Relaxed surfaces of Fe8Co (I4/mmm)

Miller indices refer to the conventional cell with roughly a = 8.6 Å, c = 2.8 Å. A slab's termination, or an adsorbate's site, needn't be the most stable one. Unless it was free, the lattice is the bulk crystal's, which may come from another functional.

A (110) slab (2 Co and 16 Fe atoms, net moment 44.7 μB), relaxed in RPBE with the first 9 atoms held:
18
Lattice="2.8699 0 0 1.435 6.0967 0 0 0 24.3144" pbc="T T F"
Fe 2.87 2.006 5.801
Fe 1.435 4.091 5.801
Co 1.435 0 5.882
Fe 0 0 7.83
Fe 1.435 2.039 7.833
Fe 2.87 4.057 7.833
Fe 1.435 0 9.898
Fe 2.87 2.036 9.881
Fe 1.435 4.061 9.881
Co 0 0 11.918
Fe 1.435 2.018 11.916
Fe 2.87 4.079 11.916
Fe 1.435 0 13.948
Fe 2.87 2.037 13.962
Fe 1.435 4.06 13.962
Fe 0 0 15.978
Fe 1.435 2.03 15.981
Fe 2.87 4.067 15.981

A (110) slab with O added as an adsorbate (6 Co, 48 Fe and 1 O atoms, net moment 132.8 μB), relaxed in RPBE with the first 27 atoms held:
55
Lattice="4.3049 6.0967 0 -4.3049 6.0967 0 0 0 24.3144" pbc="T T F"
Fe 0 2.006 5.801
Fe -1.435 4.091 5.801
Fe 1.435 4.091 5.801
Fe -1.435 8.103 5.801
Fe 1.435 8.103 5.801
Fe 0 10.188 5.801
Co -2.87 6.097 5.882
Co 0 6.097 5.882
Co 2.87 6.097 5.882
Fe 0 0 7.83
Fe -1.435 2.039 7.833
Fe 1.435 2.039 7.833
Fe 0 4.057 7.833
Fe -1.435 6.097 7.83
Fe 1.435 6.097 7.83
Fe 0 8.136 7.833
Fe -1.435 10.154 7.833
Fe 1.435 10.154 7.833
Fe 0 2.036 9.881
Fe -1.435 4.061 9.881
Fe 1.435 4.061 9.881
Fe -2.87 6.097 9.898
Fe 0 6.097 9.898
Fe 2.87 6.097 9.898
Fe -1.435 8.133 9.881
Fe 1.435 8.133 9.881
Fe 0 10.157 9.881
Fe -2.87 4.08 11.919
Fe -0.002 4.079 11.917
Fe 2.872 4.079 11.917
Co -1.432 6.097 11.916
Co 1.435 6.097 11.914
Co 4.302 6.097 11.916
Fe -2.87 8.114 11.919
Fe -0.002 8.115 11.917
Fe 2.872 8.115 11.917
Fe -2.87 6.097 13.924
Fe 0.01 6.097 13.944
Fe 2.86 6.097 13.944
Fe -0.001 2.03 13.973
Fe 1.435 4.047 13.957
Fe -1.434 4.066 13.973
Fe -1.434 8.127 13.973
Fe 1.435 8.147 13.957
Fe -0.001 10.163 13.973
Fe 0.031 4.043 15.969
Fe 2.838 4.043 15.969
Fe -2.87 4.124 16.034
Fe -1.346 6.097 15.992
Fe 1.435 6.097 15.967
Fe 4.216 6.097 15.992
Fe -2.87 8.07 16.034
Fe 0.031 8.15 15.969
Fe 2.838 8.15 15.969
O -2.87 6.097 17.061

A (110) slab with O added as an adsorbate (6 Co, 48 Fe and 1 O atoms, net moment 132.6 μB), relaxed in RPBE with the first 27 atoms held:
55
Lattice="4.3049 6.0967 0 -4.3049 6.0967 0 0 0 24.3144" pbc="T T F"
Fe 0 2.006 5.801
Fe -1.435 4.091 5.801
Fe 1.435 4.091 5.801
Fe -1.435 8.103 5.801
Fe 1.435 8.103 5.801
Fe 0 10.188 5.801
Co -2.87 6.097 5.882
Co 0 6.097 5.882
Co 2.87 6.097 5.882
Fe 0 0 7.83
Fe -1.435 2.039 7.833
Fe 1.435 2.039 7.833
Fe 0 4.057 7.833
Fe -1.435 6.097 7.83
Fe 1.435 6.097 7.83
Fe 0 8.136 7.833
Fe -1.435 10.154 7.833
Fe 1.435 10.154 7.833
Fe 0 2.036 9.881
Fe -1.435 4.061 9.881
Fe 1.435 4.061 9.881
Fe -2.87 6.097 9.898
Fe 0 6.097 9.898
Fe 2.87 6.097 9.898
Fe -1.435 8.133 9.881
Fe 1.435 8.133 9.881
Fe 0 10.157 9.881
Fe -2.87 4.077 11.917
Fe -0.005 4.073 11.914
Fe 2.875 4.073 11.914
Co -4.303 6.093 11.919
Co -1.437 6.093 11.919
Co 1.435 6.09 11.914
Fe -2.87 8.11 11.924
Fe -0.002 8.108 11.917
Fe 2.872 8.108 11.917
Fe 1.435 4.052 13.946
Fe -0.001 6.092 13.943
Fe 2.87 6.092 13.943
Fe -0.007 2.028 13.98
Fe -1.439 4.057 13.967
Fe -2.87 6.09 13.956
Fe -1.428 8.124 13.98
Fe 1.435 8.127 13.952
Fe 0.004 10.154 13.967
Fe -0.003 0.018 15.975
Fe -1.424 2.046 16.022
Fe -2.87 4.116 16.037
Fe 0.016 4.074 15.952
Fe 2.854 4.074 15.952
Fe -1.432 6.115 15.975
Fe 1.435 6.08 15.963
Fe -2.87 8.123 15.98
Fe -0.011 8.143 16.022
O 1.435 8.64 17.12

A (110) slab with O added as an adsorbate (6 Co, 48 Fe and 1 O atoms, net moment 132.9 μB), relaxed in RPBE with the first 27 atoms held:
55
Lattice="4.3049 6.0967 0 -4.3049 6.0967 0 0 0 24.3144" pbc="T T F"
Fe 0 0 5.836
Fe -2.87 4.067 5.833
Fe 0 4.067 5.833
Fe 2.87 4.067 5.833
Fe -1.435 6.097 5.836
Fe 1.435 6.097 5.836
Fe -2.87 8.127 5.833
Fe 0 8.127 5.833
Fe 2.87 8.127 5.833
Fe 0 2.037 7.852
Fe -1.435 4.06 7.852
Fe 1.435 4.06 7.852
Fe -2.87 6.097 7.867
Fe 0 6.097 7.867
Fe 2.87 6.097 7.867
Fe -1.435 8.134 7.852
Fe 1.435 8.134 7.852
Fe 0 10.157 7.852
Co 0 0 9.898
Fe -2.87 4.078 9.898
Fe 0 4.078 9.898
Fe 2.87 4.078 9.898
Co -1.435 6.097 9.898
Co 1.435 6.097 9.898
Fe -2.87 8.116 9.898
Fe 0 8.116 9.898
Fe 2.87 8.116 9.898
Fe 0.004 2.032 11.934
Fe -1.435 4.055 11.942
Fe 1.433 4.056 11.936
Fe -2.868 6.091 11.912
Fe -0.002 6.091 11.912
Fe 2.87 6.092 11.907
Fe -1.435 8.126 11.936
Fe 1.431 8.128 11.934
Fe 0.002 10.153 11.936
Fe 0.008 4.046 13.989
Fe -1.435 6.086 13.986
Fe 1.433 6.082 13.973
Fe -2.862 8.121 13.986
Fe -0.008 8.121 13.986
Fe 2.87 8.125 13.963
Fe -1.435 10.145 13.97
Fe 1.427 10.143 13.989
Fe 0.002 12.179 13.973
Co -2.876 6.065 15.918
Co 0.006 6.065 15.918
Co 2.87 6.107 15.915
Fe -0.019 1.975 15.985
Fe -1.435 4.075 16.001
Fe 1.454 8.072 15.985
Fe 1.413 4.051 16.056
Fe -1.435 8.026 16.105
Fe 0.022 10.148 16.056
O -1.435 9.627 17.158

A (110) slab (6 Co and 48 Fe atoms, net moment 133.1 μB), relaxed in RPBE with the first 27 atoms held:
54
Lattice="4.3049 6.0967 0 -4.3049 6.0967 0 0 0 24.3144" pbc="T T F"
Fe 0 2.006 5.801
Fe -1.435 4.091 5.801
Fe 1.435 4.091 5.801
Fe -1.435 8.103 5.801
Fe 1.435 8.103 5.801
Fe 0 10.188 5.801
Co -2.87 6.097 5.882
Co 0 6.097 5.882
Co 2.87 6.097 5.882
Fe 0 0 7.83
Fe -1.435 2.039 7.833
Fe 1.435 2.039 7.833
Fe 0 4.057 7.833
Fe -1.435 6.097 7.83
Fe 1.435 6.097 7.83
Fe 0 8.136 7.833
Fe -1.435 10.154 7.833
Fe 1.435 10.154 7.833
Fe 0 2.036 9.881
Fe -1.435 4.061 9.881
Fe 1.435 4.061 9.881
Fe -2.87 6.097 9.898
Fe 0 6.097 9.898
Fe 2.87 6.097 9.898
Fe -1.435 8.133 9.881
Fe 1.435 8.133 9.881
Fe 0 10.157 9.881
Co 0 -0.001 11.917
Fe -2.87 4.079 11.914
Fe 0 4.079 11.914
Fe 2.87 4.079 11.914
Co -1.435 6.096 11.917
Co 1.435 6.096 11.917
Fe -2.87 8.113 11.914
Fe 0 8.113 11.914
Fe 2.87 8.113 11.914
Fe -2.87 6.096 13.948
Fe 0 6.096 13.948
Fe 2.87 6.096 13.948
Fe 0 2.036 13.961
Fe -1.435 4.06 13.961
Fe 1.435 4.06 13.96
Fe -1.435 8.133 13.961
Fe 1.435 8.133 13.961
Fe 0 10.157 13.961
Fe -1.434 2.031 15.978
Fe -2.87 4.067 15.978
Fe 0.001 4.067 15.976
Fe 2.868 4.067 15.976
Fe -1.434 6.097 15.975
Fe 1.435 6.098 15.976
Fe 4.304 6.097 15.975
Fe -2.87 8.127 15.977
Fe -0.001 8.128 15.978
